Relaxed structures from a DFT study of the coincidence interface of B20 CoSi(001) with bcc Ta(110)

They can include metastable forms and reference structures, such as a clean host or a free molecule. Learned potentials proposed many of the starting structures, and made any amorphous part.

A slab (Co46Si46Ta60), relaxed in r2SCAN with the first 15 atoms held:
152
Lattice="8.7644 0 0 -4.3822 13.1466 0 0 0 29.6621" pbc="T T F"
Ta 1.023 1.315 23.662
Ta 3.944 1.315 23.662
Ta 6.865 1.315 23.662
Ta 0.146 3.944 23.662
Ta 3.068 3.944 23.662
Ta 5.989 3.944 23.662
Ta -0.73 6.573 23.662
Ta 2.191 6.573 23.662
Ta 5.113 6.573 23.662
Ta -1.607 9.203 23.662
Ta 1.315 9.203 23.662
Ta 4.236 9.203 23.662
Ta -2.483 11.832 23.662
Ta 0.438 11.832 23.662
Ta 3.36 11.832 23.662
Si -0.617 3.478 7.624
Si 3.764 3.477 7.627
Si -0.616 7.853 7.639
Si 3.77 7.853 7.641
Si -0.614 12.237 7.618
Si 3.767 12.232 7.617
Co 0.192 1.274 7.665
Co 4.577 1.277 7.665
Co 0.194 5.661 7.682
Co 4.576 5.66 7.684
Co 0.195 10.034 7.68
Co 4.578 10.033 7.678
Si 2.382 1.216 8.221
Si 6.763 1.216 8.229
Si 2.383 5.599 8.243
Si 6.765 5.598 8.243
Si -2 9.973 8.239
Si 2.384 9.975 8.237
Co -2.844 12.203 8.447
Co 1.535 3.445 8.458
Co 5.918 3.446 8.459
Co 1.538 7.824 8.473
Co 5.923 7.824 8.482
Co 1.54 12.207 8.457
Si 0.162 0.368 9.746
Si 4.561 0.382 9.748
Co -0.715 2.53 9.745
Co 3.668 2.53 9.747
Co -0.712 11.296 9.744
Co 3.67 11.298 9.746
Si 0.172 4.76 9.765
Si 4.556 4.755 9.77
Co -0.712 6.912 9.765
Co 3.678 6.913 9.766
Si 0.168 9.135 9.773
Si 4.562 9.145 9.769
Co 2.416 0.322 10.591
Co 6.807 0.321 10.624
Si 1.533 2.56 10.559
Si 5.914 2.553 10.553
Co 2.422 4.691 10.621
Co 6.804 4.703 10.623
Si 1.536 6.929 10.572
Si 5.927 6.934 10.594
Co 2.428 9.086 10.626
Si -2.849 11.318 10.552
Si 1.546 11.322 10.56
Co -1.955 9.074 10.656
Co 0.237 1.249 11.878
Co 4.599 1.253 11.907
Co 0.208 5.616 11.917
Co 4.639 5.614 11.923
Co 0.235 10.022 11.903
Co 4.61 10.032 11.909
Si -0.645 12.186 11.937
Si -0.656 3.397 11.984
Si 3.703 3.383 12.021
Si -0.678 7.737 12.04
Si 3.754 7.789 11.973
Si 3.724 12.172 12.038
Si 2.387 1.22 12.696
Si 6.722 1.251 12.749
Si 2.351 5.532 12.729
Si 2.398 9.975 12.747
Co 1.45 3.396 12.822
Co 5.877 3.416 12.765
Si 6.79 5.515 12.812
Co 1.471 7.785 12.784
Si -2.036 9.986 12.763
Co 1.507 12.234 12.781
Co -2.905 12.262 12.78
Co 5.873 7.829 12.853
Co -0.675 2.439 14.041
Co 3.688 6.847 14.039
Co -0.695 11.334 14.022
Co 3.57 2.407 14.144
Si 4.676 4.546 14.233
Si 0.16 9.117 14.183
Co 3.736 11.181 14.232
Si 4.7 0.492 14.348
Co -0.738 6.714 14.33
Si 0.663 0.708 14.362
Si 0.153 4.46 14.543
Si 4.599 9.063 14.598
Co 7.043 0.288 14.82
Co 2.488 4.615 14.819
Si 5.755 6.764 14.848
Si 1.444 11.332 14.823
Si 1.626 6.824 14.855
Co -1.898 9.113 14.949
Co 2.284 9.074 14.857
Si -2.75 11.452 14.854
Ta 4.937 2.642 16.346
Ta 2.919 0.055 16.435
Ta 1.92 2.65 16.384
Ta 7.842 2.513 16.516
Ta 6.996 5.159 16.564
Ta 4.098 5.284 16.676
Ta -0.542 10.583 16.665
Ta 4.377 13.006 16.705
Ta 0.323 8.01 16.781
Ta 1.406 13.14 16.839
Ta 1.055 5.328 16.855
Ta 3.305 7.859 16.85
Ta -2.545 7.871 17.014
Ta 5.27 10.399 16.978
Ta 2.476 10.471 16.962
Ta 1.028 1.35 18.948
Ta 3.922 1.332 18.889
Ta 5.951 3.901 18.942
Ta 6.879 1.358 19.018
Ta 0.096 3.873 19.012
Ta 3.029 3.887 18.959
Ta -0.71 6.503 19.07
Ta 2.207 6.517 19.135
Ta 5.104 6.491 19.121
Ta -2.456 11.914 19.08
Ta 0.425 11.859 19.121
Ta 3.379 11.889 19.143
Ta -1.535 9.249 19.155
Ta 1.333 9.185 19.161
Ta 4.243 9.194 19.214
Ta 4.956 2.625 21.345
Ta 0.017 0.033 21.417
Ta 2.929 0.033 21.384
Ta 5.845 0.027 21.408
Ta 2.046 2.625 21.354
Ta 7.878 2.629 21.384
Ta 1.154 5.23 21.407
Ta 4.084 5.216 21.409
Ta 6.997 5.224 21.402
Ta -2.621 7.864 21.441
Ta 0.289 7.876 21.439
Ta -0.575 10.549 21.448
Ta 3.214 7.857 21.464
Ta -3.485 10.541 21.453
Ta 2.342 10.53 21.456

A slab (Co49Si49Ta60), relaxed in r2SCAN with the first 15 atoms held:
158
Lattice="8.7644 0 0 -4.3822 13.1466 0 0 0 29.6621" pbc="T T F"
Ta 1.023 1.315 23.662
Ta 3.944 1.315 23.662
Ta 6.865 1.315 23.662
Ta 0.146 3.944 23.662
Ta 3.068 3.944 23.662
Ta 5.989 3.944 23.662
Ta -0.73 6.573 23.662
Ta 2.191 6.573 23.662
Ta 5.113 6.573 23.662
Ta -1.607 9.203 23.662
Ta 1.315 9.203 23.662
Ta 4.236 9.203 23.662
Ta -2.483 11.832 23.662
Ta 0.438 11.832 23.662
Ta 3.36 11.832 23.662
Si -0.449 1.923 7.208
Si 3.933 1.921 7.215
Co 0.358 4.114 7.233
Co 4.737 4.111 7.238
Si -0.444 6.334 7.184
Si 3.938 6.331 7.187
Co 0.367 8.523 7.249
Si -0.443 10.712 7.233
Si 3.936 10.711 7.228
Co 4.746 8.521 7.251
Co -4.018 12.881 7.279
Co 0.364 12.881 7.282
Si 2.544 4.05 7.809
Si 6.925 4.05 7.8
Si -1.828 8.462 7.814
Si 2.554 8.46 7.821
Si -1.829 12.823 7.839
Si 2.552 12.821 7.834
Co 1.709 6.295 8.02
Co 6.089 6.296 8.014
Co 1.706 1.893 8.054
Co 6.086 1.893 8.053
Co -2.674 10.685 8.066
Co 1.711 10.685 8.075
Co 8.219 0.984 9.345
Si 0.338 3.214 9.316
Si 4.715 3.213 9.326
Co -0.544 5.379 9.294
Co 3.844 5.381 9.302
Si 0.356 7.624 9.32
Si 4.728 7.622 9.327
Co 3.844 0.987 9.354
Co -0.537 9.776 9.354
Co 3.839 9.773 9.352
Si 0.347 11.993 9.386
Si 4.72 11.984 9.38
Si 1.714 5.395 10.107
Si 6.082 5.406 10.115
Si 1.709 1.001 10.17
Si 6.081 1.006 10.174
Co 2.594 3.139 10.199
Co 6.968 3.154 10.18
Co -1.789 7.568 10.168
Co 2.597 7.569 10.193
Si -2.679 9.808 10.164
Si 1.721 9.805 10.183
Co -1.788 11.937 10.257
Co 2.593 11.928 10.269
Co 0.392 4.068 11.438
Si -0.488 1.827 11.542
Co 4.761 4.078 11.453
Si -0.479 6.25 11.466
Si 3.918 6.261 11.501
Co 0.417 8.498 11.475
Co 4.764 8.496 11.48
Co -3.982 12.843 11.531
Si 3.892 1.828 11.617
Si -0.455 10.656 11.6
Co 0.393 12.861 11.558
Si 3.88 10.602 11.651
Si 2.53 4.024 12.302
Si 6.87 4.037 12.266
Co 1.657 6.258 12.315
Co 6.02 6.327 12.343
Si -1.836 8.469 12.262
Co 1.681 1.865 12.422
Co 6.033 1.897 12.425
Si 2.576 8.417 12.386
Co -2.737 10.642 12.442
Si -1.838 12.797 12.438
Si 2.52 12.796 12.415
Co 1.665 10.672 12.497
Co -0.57 5.315 13.506
Co 3.87 5.352 13.581
Co 8.233 0.958 13.701
Si 0.307 3.145 13.664
Si 0.403 7.606 13.681
Co -0.485 9.752 13.703
Si 4.718 3.229 13.838
Co 3.859 0.941 13.883
Co 3.851 9.667 13.887
Si 4.701 11.917 13.888
Si 4.725 7.52 14.172
Si 0.356 11.972 14.155
Co -1.718 7.542 14.327
Si 1.726 5.308 14.407
Co 6.911 3.28 14.496
Si 6.022 5.399 14.478
Co 2.494 7.365 14.507
Si -2.587 9.627 14.549
Si 1.625 1.044 14.613
Si 6.169 1.093 14.588
Co 2.588 3.229 14.571
Si 1.647 9.644 14.598
Co -1.934 11.88 14.596
Co 2.603 11.922 14.658
Co 0.22 4.112 15.636
Si -0.608 6.196 15.635
Ta 3.994 5.277 16.321
Ta 4.785 2.494 16.516
Ta -0.624 10.603 16.542
Ta 4.391 13.051 16.502
Ta 0.47 8.216 16.565
Ta 7.707 2.274 16.682
Ta -2.607 7.848 16.675
Ta 3.342 8.064 16.663
Ta -3.509 10.585 16.708
Ta -1.45 13.137 16.695
Ta 2.399 10.616 16.833
Ta 1.356 13.047 16.788
Ta 1.921 2.585 16.861
Ta 6.636 4.78 16.964
Ta 1.425 5.601 17.08
Ta -0.717 6.6 18.946
Ta 3.878 1.32 19.033
Ta 0.079 3.906 18.999
Ta 3.031 4 19.022
Ta 5.161 6.534 19.015
Ta -1.575 9.208 19.009
Ta 6.803 1.238 19.135
Ta 0.956 1.268 19.074
Ta 4.304 9.216 19.058
Ta 1.339 9.273 19.091
Ta -2.479 11.811 19.068
Ta 0.397 11.828 19.11
Ta 3.387 11.846 19.103
Ta 5.879 3.792 19.199
Ta 2.29 6.743 19.207
Ta 2.91 -0.001 21.409
Ta 8.759 0.003 21.427
Ta 2.015 2.642 21.398
Ta 4.924 2.621 21.438
Ta 7.872 2.635 21.418
Ta -1.743 5.268 21.404
Ta 1.154 5.264 21.414
Ta 4.093 5.269 21.412
Ta -2.6 7.885 21.38
Ta 0.295 7.88 21.391
Ta 3.255 7.907 21.439
Ta -3.49 10.518 21.414
Ta -0.584 10.5 21.41
Ta 2.344 10.521 21.429
Ta 1.444 13.14 21.427

A slab (Co47Si47Ta60), relaxed in r2SCAN with the first 15 atoms held:
154
Lattice="8.7644 0 0 -4.3822 13.1466 0 0 0 29.6621" pbc="T T F"
Ta 1.023 1.315 23.662
Ta 3.944 1.315 23.662
Ta 6.865 1.315 23.662
Ta 0.146 3.944 23.662
Ta 3.068 3.944 23.662
Ta 5.989 3.944 23.662
Ta -0.73 6.573 23.662
Ta 2.191 6.573 23.662
Ta 5.113 6.573 23.662
Ta -1.607 9.203 23.662
Ta 1.315 9.203 23.662
Ta 4.236 9.203 23.662
Ta -2.483 11.832 23.662
Ta 0.438 11.832 23.662
Ta 3.36 11.832 23.662
Si 2.963 0.739 7.491
Si 7.346 0.736 7.488
Si -1.411 5.099 7.518
Si 2.97 5.102 7.521
Co -0.6 7.275 7.542
Co 3.782 7.275 7.546
Si -1.416 9.48 7.465
Si 2.972 9.484 7.472
Co -0.613 11.677 7.515
Co 3.775 11.678 7.517
Co -0.605 2.915 7.557
Co 3.776 2.92 7.559
Si 1.583 2.856 8.124
Si 5.966 2.856 8.121
Si 1.587 7.218 8.098
Si 5.969 7.219 8.101
Si -2.804 11.615 8.089
Si 1.578 11.617 8.074
Co 0.733 0.704 8.325
Co 5.115 0.705 8.32
Co 0.737 9.45 8.297
Co 5.123 9.454 8.311
Co 0.745 5.074 8.362
Co 5.125 5.076 8.36
Si -0.63 2.013 9.642
Si 3.757 2.022 9.643
Si -0.62 6.386 9.643
Co -1.507 8.538 9.593
Co 2.885 8.54 9.595
Si -0.639 10.767 9.588
Si 3.765 10.781 9.599
Co -1.517 12.934 9.605
Co 2.867 12.928 9.601
Co 2.871 4.167 9.652
Co 7.258 4.168 9.651
Si 3.757 6.384 9.653
Si 0.747 8.544 10.383
Si 5.129 8.565 10.417
Co 1.624 10.723 10.424
Si -3.655 12.95 10.413
Si 0.736 12.958 10.413
Co 1.617 1.972 10.498
Co 5.998 1.954 10.498
Si 0.741 4.197 10.486
Si 5.121 4.19 10.469
Co 1.634 6.317 10.539
Co 6.018 6.335 10.516
Co -2.764 10.72 10.477
Co -0.579 11.641 11.714
Si 2.916 0.658 11.82
Co -0.565 2.87 11.796
Co 3.787 2.885 11.813
Co -0.566 7.268 11.773
Co 3.835 7.272 11.788
Si -1.469 9.373 11.826
Si 2.954 9.43 11.775
Co 3.77 11.649 11.766
Si 7.27 0.619 11.862
Si -1.416 5.045 11.894
Si 2.91 5.007 11.944
Co 0.661 0.638 12.608
Si 5.942 2.813 12.629
Co 0.711 9.441 12.558
Co 5.087 9.487 12.643
Si -2.871 11.63 12.61
Si 1.563 11.557 12.567
Co 5.026 0.692 12.678
Si 1.584 2.795 12.683
Co 5.078 5.052 12.691
Si 1.562 7.241 12.654
Si 5.994 7.237 12.65
Co 0.695 5.087 12.798
Co 2.944 8.632 13.887
Si -0.579 10.71 13.88
Co -1.512 12.871 13.883
Si 8.112 1.795 14.05
Co 7.295 4.081 13.986
Co 2.695 12.785 14.032
Si 3.785 6.408 14.094
Co -1.414 8.49 14.117
Co 2.875 4.081 14.215
Si 3.908 10.924 14.268
Si 3.731 1.892 14.398
Si -0.533 6.361 14.561
Si 5.063 8.65 14.733
Si 0.933 8.847 14.738
Co -2.617 10.73 14.735
Si 0.564 12.715 14.714
Co 1.462 1.672 14.751
Co 6.013 1.857 14.776
Si 0.645 3.937 14.804
Si 5.219 4.138 14.779
Co 5.916 6.377 14.782
Co 1.732 6.487 14.86
Ta -4.299 13.136 16.348
Ta 2.285 10.547 16.433
Ta -0.596 10.47 16.539
Ta 2.949 0.012 16.557
Ta -0.839 2.57 16.629
Ta 3.179 7.921 16.577
Ta 2.103 2.671 16.803
Ta 7.029 5.148 16.781
Ta 4.036 5.347 16.753
Ta -2.55 7.802 16.844
Ta 5.14 10.451 16.827
Ta 5.975 0.082 16.866
Ta 4.916 2.678 16.878
Ta 1.153 5.271 16.915
Ta 0.22 7.812 16.885
Ta 3.375 11.827 18.924
Ta 1.014 1.261 19.017
Ta 1.323 9.247 19.04
Ta 0.429 11.809 19.013
Ta -2.46 11.859 18.999
Ta 3.932 1.25 19.077
Ta 6.893 1.325 19.093
Ta 0.131 3.891 19.099
Ta 3.088 3.933 19.111
Ta 5.992 3.936 19.148
Ta 2.214 6.627 19.105
Ta 5.102 6.567 19.115
Ta -1.6 9.247 19.051
Ta 4.2 9.183 19.089
Ta -0.76 6.576 19.151
Ta -0.867 2.602 21.429
Ta 2.043 2.608 21.417
Ta 4.962 2.619 21.432
Ta 7.011 5.247 21.444
Ta 1.169 5.254 21.432
Ta 4.082 5.271 21.439
Ta -2.628 7.903 21.429
Ta 0.298 7.909 21.425
Ta 3.213 7.912 21.433
Ta -3.507 10.532 21.381
Ta -0.577 10.529 21.401
Ta 2.339 10.524 21.38
Ta -1.469 13.133 21.404
Ta 1.464 13.129 21.393
Ta 4.38 13.134 21.384

A slab (Co47Si47Ta60), relaxed in r2SCAN with the first 15 atoms held:
154
Lattice="8.7644 0 0 -4.3822 13.1466 0 0 0 29.6621" pbc="T T F"
Ta 1.023 1.315 23.662
Ta 3.944 1.315 23.662
Ta 6.865 1.315 23.662
Ta 0.146 3.944 23.662
Ta 3.068 3.944 23.662
Ta 5.989 3.944 23.662
Ta -0.73 6.573 23.662
Ta 2.191 6.573 23.662
Ta 5.113 6.573 23.662
Ta -1.607 9.203 23.662
Ta 1.315 9.203 23.662
Ta 4.236 9.203 23.662
Ta -2.483 11.832 23.662
Ta 0.438 11.832 23.662
Ta 3.36 11.832 23.662
Co -0.135 1.549 7.521
Co 4.252 1.55 7.511
Si -0.941 3.768 7.462
Si 3.442 3.768 7.452
Co -0.129 5.959 7.527
Co 4.255 5.96 7.518
Si -0.937 8.151 7.507
Si 3.447 8.154 7.506
Si -0.938 12.511 7.492
Si 3.441 12.512 7.497
Co -0.125 10.322 7.555
Co 4.256 10.326 7.558
Si 2.054 1.491 8.068
Si 6.437 1.492 8.082
Si 2.061 5.898 8.085
Si 6.442 5.899 8.088
Si -2.319 10.266 8.113
Si 2.062 10.266 8.119
Co 1.21 3.734 8.283
Co 5.595 3.731 8.281
Co 1.217 8.124 8.342
Co 5.601 8.124 8.346
Co -3.17 12.485 8.332
Co 1.218 12.485 8.339
Si -0.167 0.655 9.616
Si 4.236 0.66 9.603
Co 3.341 2.817 9.565
Co 7.726 2.818 9.58
Si 4.236 5.049 9.59
Si -0.147 5.054 9.606
Co -1.032 7.205 9.628
Co 3.355 7.209 9.625
Co -1.03 11.577 9.625
Co 3.345 11.582 9.633
Si -0.149 9.427 9.656
Si 4.238 9.436 9.654
Co 2.105 0.602 10.449
Si 1.207 2.837 10.378
Si 5.591 2.831 10.367
Co 2.1 4.997 10.427
Co 6.477 5.004 10.443
Si 1.215 7.226 10.435
Si -3.165 11.599 10.444
Co 6.478 0.595 10.515
Si 5.606 7.237 10.45
Co -2.279 9.366 10.537
Co 2.106 9.378 10.524
Si 1.218 11.608 10.461
Co -0.119 1.543 11.735
Co 4.276 1.544 11.724
Co 4.311 5.906 11.738
Si -1.009 3.685 11.802
Si 3.396 3.675 11.798
Co -0.127 5.912 11.775
Co -0.082 10.299 11.805
Co 4.286 10.31 11.809
Si -0.953 12.464 11.834
Si -0.995 8.042 11.902
Si 3.437 8.078 11.863
Si 3.385 12.428 11.907
Si 2.045 1.509 12.529
Co 5.54 3.721 12.541
Si 2.057 5.844 12.548
Co 1.142 3.748 12.568
Si 6.44 5.822 12.629
Si 6.349 1.541 12.663
Co 1.161 8.052 12.667
Si -2.344 10.246 12.673
Si 2.068 10.247 12.681
Co -3.211 12.479 12.658
Co 1.167 12.523 12.722
Co 5.546 8.102 12.751
Co 3.335 2.733 13.927
Co 7.658 2.839 13.936
Co 3.407 7.071 13.92
Si -0.148 0.686 14.006
Co -0.98 11.596 13.956
Si 4.448 4.775 14.109
Co -1.061 7.061 14.127
Si -0.149 9.364 14.085
Si -0.186 4.956 14.204
Co 3.41 11.478 14.169
Si 4.342 0.758 14.385
Si 4.277 9.32 14.526
Si 1.07 2.837 14.602
Co 1.998 0.729 14.691
Co 2.21 4.855 14.657
Si 1.33 7.022 14.724
Co 6.598 0.645 14.819
Si 5.47 6.977 14.769
Co 1.968 9.273 14.787
Si 1.161 11.59 14.801
Si -3.026 11.659 14.804
Co -2.21 9.351 14.868
Ta 5.093 2.69 16.325
Ta 6.935 5.215 16.431
Ta -0.825 2.589 16.511
Ta 4.048 5.293 16.589
Ta 1.034 5.292 16.727
Ta 3.185 7.881 16.711
Ta -0.557 10.547 16.658
Ta -4.359 13.101 16.677
Ta 2.252 2.612 16.755
Ta 0.189 8.01 16.756
Ta -1.446 13.064 16.771
Ta 5.788 0.001 16.932
Ta -2.63 7.928 16.932
Ta 2.404 10.517 16.868
Ta 5.188 10.48 16.956
Ta 5.999 3.949 18.921
Ta 1.053 1.315 19.044
Ta 3.983 1.395 19.027
Ta 0.141 3.898 19.01
Ta 3.083 3.979 19.016
Ta -0.745 6.51 19.017
Ta 6.926 1.396 19.054
Ta 5.083 6.522 19.065
Ta 2.168 6.561 19.061
Ta -1.591 9.21 19.138
Ta 1.294 9.186 19.118
Ta 0.405 11.835 19.133
Ta 3.374 11.879 19.118
Ta 4.189 9.175 19.165
Ta -2.487 11.851 19.157
Ta 0.007 0.031 21.434
Ta 2.929 0.024 21.422
Ta 5.847 0.028 21.416
Ta 2.064 2.64 21.387
Ta -0.865 2.65 21.395
Ta 4.985 2.652 21.382
Ta 4.087 5.243 21.389
Ta 7.003 5.243 21.379
Ta 1.153 5.256 21.389
Ta 0.277 7.874 21.418
Ta 3.194 7.861 21.436
Ta 6.129 7.863 21.427
Ta -3.507 10.521 21.448
Ta 2.331 10.523 21.439
Ta -0.583 10.523 21.453

A slab (Co47Si47Ta60), relaxed in r2SCAN with the first 15 atoms held:
154
Lattice="8.7644 0 0 -4.3822 13.1466 0 0 0 29.6621" pbc="T T F"
Ta 1.023 1.315 23.662
Ta 3.944 1.315 23.662
Ta 6.865 1.315 23.662
Ta 0.146 3.944 23.662
Ta 3.068 3.944 23.662
Ta 5.989 3.944 23.662
Ta -0.73 6.573 23.662
Ta 2.191 6.573 23.662
Ta 5.113 6.573 23.662
Ta -1.607 9.203 23.662
Ta 1.315 9.203 23.662
Ta 4.236 9.203 23.662
Ta -2.483 11.832 23.662
Ta 0.438 11.832 23.662
Ta 3.36 11.832 23.662
Si 2.598 2.214 7.504
Si 6.981 2.217 7.502
Co -0.974 4.393 7.526
Co 3.407 4.395 7.527
Si -1.783 6.609 7.452
Si 2.596 6.606 7.456
Co -0.976 8.803 7.511
Co 3.404 8.805 7.51
Si -1.787 11.001 7.493
Si 2.598 11.007 7.489
Co 3.407 0.029 7.558
Co 7.792 0.036 7.551
Si 1.213 4.337 8.085
Si 5.595 4.334 8.076
Si 1.212 8.74 8.074
Si 5.592 8.742 8.069
Si -3.168 13.119 8.117
Si 1.215 13.12 8.114
Co 0.37 2.189 8.348
Co 4.754 2.19 8.346
Co 0.368 6.573 8.289
Co 4.749 6.57 8.274
Co 0.367 10.974 8.325
Co 4.751 10.975 8.327
Co 2.503 1.281 9.64
Co 6.881 1.286 9.635
Si -1.007 3.499 9.629
Si 3.387 3.505 9.62
Co -1.877 5.66 9.57
Co 2.498 5.665 9.582
Si -0.989 7.902 9.586
Si 3.382 7.89 9.582
Co -1.885 10.048 9.608
Co 2.498 10.059 9.604
Si 3.391 12.291 9.638
Si -1.001 12.274 9.651
Si 0.376 5.678 10.391
Si 4.749 5.666 10.363
Co 1.256 7.832 10.427
Co 5.623 7.849 10.415
Si 0.359 10.075 10.411
Si 4.748 10.087 10.423
Si 0.371 1.307 10.46
Si 4.752 1.308 10.471
Co 1.265 3.448 10.484
Co 5.634 3.432 10.523
Co -3.133 12.211 10.529
Co 1.255 12.237 10.499
Co 3.431 4.396 11.74
Si -1.828 6.528 11.74
Co 3.458 8.771 11.718
Co 7.816 0.012 11.798
Co -0.934 4.38 11.75
Co -0.98 8.756 11.758
Si 2.593 10.945 11.821
Co -0.935 13.142 11.802
Si 6.919 2.119 11.933
Si 2.588 2.165 11.869
Si 2.567 6.556 11.881
Si -1.873 10.874 11.893
Co 4.713 6.577 12.511
Si 1.224 8.71 12.514
Si 1.234 4.366 12.591
Si 5.526 4.365 12.634
Co 0.314 6.594 12.588
Si 5.582 8.665 12.56
Co 0.29 10.91 12.614
Co 0.316 2.177 12.689
Si -3.203 13.08 12.67
Si 1.229 13.082 12.682
Co 4.71 2.211 12.763
Co 4.687 10.926 12.753
Co -1.895 5.714 13.845
Co 2.491 10.014 13.855
Co 2.541 1.274 13.977
Co 2.593 5.581 14.042
Si -1.002 3.521 14.06
Si -1.015 7.829 14.12
Co -2.005 9.857 14.146
Si -1.027 12.154 14.055
Co 6.919 1.146 14.262
Si 3.473 3.522 14.524
Si 0.249 5.711 14.645
Co 1.43 7.74 14.612
Si 4.462 9.399 14.635
Si 3.418 12.052 14.591
Co 1.14 3.558 14.739
Si 4.828 6.199 14.675
Si 0.419 9.831 14.651
Si 4.671 1.165 14.798
Si 0.489 1.313 14.816
Co 1.077 12.031 14.757
Co -3.068 12.175 14.835
Co 5.723 3.586 14.854
Ta 6.11 7.903 16.414
Ta -1.744 5.245 16.534
Ta 3.252 7.758 16.499
Ta 2.32 10.402 16.609
Ta 2.957 0.047 16.656
Ta -0.847 2.65 16.719
Ta 0.208 7.924 16.66
Ta -0.704 10.658 16.736
Ta 2.094 2.561 16.808
Ta 4.084 5.117 16.801
Ta 1.295 5.208 16.839
Ta 5.24 10.568 16.76
Ta 8.717 0.008 16.927
Ta 4.987 2.579 16.939
Ta 1.557 13.123 16.851
Ta -0.731 6.55 19.02
Ta 2.213 6.618 19.037
Ta 5.135 6.609 19.001
Ta -1.634 9.149 18.966
Ta 1.293 9.193 19.016
Ta 4.205 9.165 18.989
Ta 3.929 1.285 19.136
Ta 6.898 1.318 19.127
Ta 0.166 3.938 19.09
Ta 3.077 3.981 19.134
Ta 6.05 4.013 19.094
Ta -2.482 11.807 19.079
Ta 0.423 11.792 19.095
Ta 3.32 11.765 19.111
Ta 1.036 1.307 19.164
Ta -0.874 2.649 21.44
Ta 2.05 2.631 21.445
Ta 4.974 2.636 21.432
Ta -1.742 5.288 21.415
Ta 1.18 5.276 21.416
Ta 4.109 5.283 21.422
Ta -2.627 7.887 21.376
Ta 0.289 7.892 21.373
Ta 3.219 7.886 21.39
Ta -0.6 10.501 21.402
Ta 2.32 10.484 21.413
Ta 5.25 10.49 21.397
Ta -1.459 13.13 21.444
Ta 1.457 13.125 21.434
Ta 4.381 13.131 21.436

A slab (Co47Si47Ta60), relaxed in r2SCAN with the first 15 atoms held:
154
Lattice="8.7644 0 0 -4.3822 13.1466 0 0 0 29.6621" pbc="T T F"
Ta 1.023 1.315 23.662
Ta 3.944 1.315 23.662
Ta 6.865 1.315 23.662
Ta 0.146 3.944 23.662
Ta 3.068 3.944 23.662
Ta 5.989 3.944 23.662
Ta -0.73 6.573 23.662
Ta 2.191 6.573 23.662
Ta 5.113 6.573 23.662
Ta -1.607 9.203 23.662
Ta 1.315 9.203 23.662
Ta 4.236 9.203 23.662
Ta -2.483 11.832 23.662
Ta 0.438 11.832 23.662
Ta 3.36 11.832 23.662
Si -0.191 2.314 7.526
Si 4.19 2.313 7.524
Si -0.191 6.703 7.491
Si 4.19 6.702 7.486
Co 0.617 8.894 7.54
Co 4.998 8.894 7.541
Si -0.19 11.095 7.515
Si 4.187 11.095 7.515
Co 0.617 0.126 7.575
Co 5.002 0.127 7.571
Co 0.618 4.495 7.553
Co 4.998 4.492 7.555
Si 2.807 0.066 8.133
Si 7.189 0.066 8.139
Si 2.803 4.433 8.114
Si 7.187 4.434 8.111
Si -1.577 8.833 8.105
Si 2.803 8.834 8.107
Co 1.962 6.671 8.321
Co 6.342 6.669 8.321
Co -2.423 11.065 8.344
Co 1.963 2.287 8.368
Co 6.344 2.286 8.365
Co 1.962 11.063 8.354
Si 0.598 3.604 9.648
Co -0.286 5.758 9.61
Co 4.094 5.756 9.61
Si 0.602 7.99 9.622
Si 4.977 7.994 9.617
Co -0.28 10.149 9.631
Co 4.088 10.144 9.633
Co -0.286 1.381 9.657
Co 4.09 1.377 9.655
Si 4.968 3.593 9.652
Si -3.786 12.37 9.665
Si 0.601 12.38 9.659
Si 1.959 5.776 10.416
Si 6.345 5.77 10.418
Si -2.423 10.162 10.424
Si 1.963 1.4 10.486
Si 6.343 1.404 10.478
Co 2.844 3.527 10.538
Co 7.233 3.546 10.511
Co -1.528 7.926 10.456
Co 2.837 7.953 10.48
Si 1.959 10.185 10.464
Co -1.53 12.321 10.52
Co 2.845 12.316 10.535
Co 0.652 0.093 11.813
Co 5.019 0.101 11.81
Co 0.643 4.492 11.778
Co 5.03 4.47 11.775
Si 4.148 6.636 11.786
Co 0.657 8.863 11.78
Co 5.002 8.857 11.773
Si -0.212 2.259 11.884
Si -0.238 6.614 11.868
Si -0.201 11.026 11.874
Si 4.104 10.982 11.903
Si 4.123 2.201 11.951
Si -1.581 8.8 12.543
Si 2.75 4.431 12.64
Si 7.197 4.448 12.63
Co 1.906 6.707 12.621
Co 6.299 6.672 12.612
Si 2.789 8.85 12.643
Co -2.487 10.993 12.616
Si 2.819 0.026 12.689
Si 7.144 0.025 12.677
Co 6.279 2.268 12.714
Co 1.897 11.035 12.749
Co 1.906 2.294 12.777
Co 4.075 5.777 13.869
Co -0.271 10.054 13.947
Co -0.265 1.367 13.987
Si -3.821 12.259 14.044
Si 4.947 3.581 14.095
Co -0.226 5.701 14.091
Si 4.925 7.92 14.126
Si 0.858 8.108 14.104
Co 4.068 10.005 14.11
Co 4.121 1.199 14.286
Si 0.632 3.583 14.521
Si -2.422 9.913 14.647
Si 0.62 12.076 14.559
Si 6.189 5.81 14.686
Si 2.045 5.943 14.724
Co -1.435 7.849 14.673
Si 1.861 1.224 14.803
Si 6.443 1.371 14.84
Co 7.075 3.64 14.78
Co -1.725 12.103 14.756
Co 2.902 12.269 14.816
Co 2.892 3.635 14.873
Ta 3.18 7.837 16.354
Ta 2.178 10.435 16.399
Ta 4.161 5.251 16.583
Ta 0.3 7.74 16.606
Ta -0.689 10.413 16.631
Ta 0.078 0.103 16.652
Ta 5.05 2.651 16.741
Ta 6.018 7.972 16.699
Ta 5.044 10.683 16.666
Ta -0.781 2.601 16.84
Ta 3.057 0.01 16.863
Ta 1.185 5.105 16.878
Ta -1.603 5.237 16.893
Ta 1.472 13.136 16.905
Ta 2.119 2.598 16.964
Ta 1.277 9.194 18.933
Ta 4.167 9.162 18.913
Ta 2.208 6.629 19.021
Ta 5.107 6.572 19.044
Ta -1.651 9.203 19.024
Ta 3.34 11.778 19.003
Ta 1.029 1.279 19.142
Ta 4.006 1.312 19.135
Ta 6.026 3.932 19.116
Ta 3.154 4.012 19.126
Ta -0.721 6.626 19.093
Ta -2.512 11.796 19.068
Ta 0.403 11.765 19.078
Ta 6.903 1.282 19.153
Ta 0.171 3.976 19.177
Ta 2.057 2.631 21.44
Ta 4.975 2.642 21.446
Ta -1.743 5.279 21.432
Ta 1.191 5.288 21.439
Ta 4.102 5.297 21.426
Ta 0.299 7.899 21.395
Ta 3.211 7.903 21.366
Ta 6.127 7.903 21.387
Ta -0.605 10.495 21.398
Ta 2.323 10.493 21.366
Ta 5.229 10.506 21.378
Ta -1.466 13.122 21.433
Ta 1.464 13.119 21.425
Ta 4.384 13.119 21.43
Ta -0.868 2.619 21.454
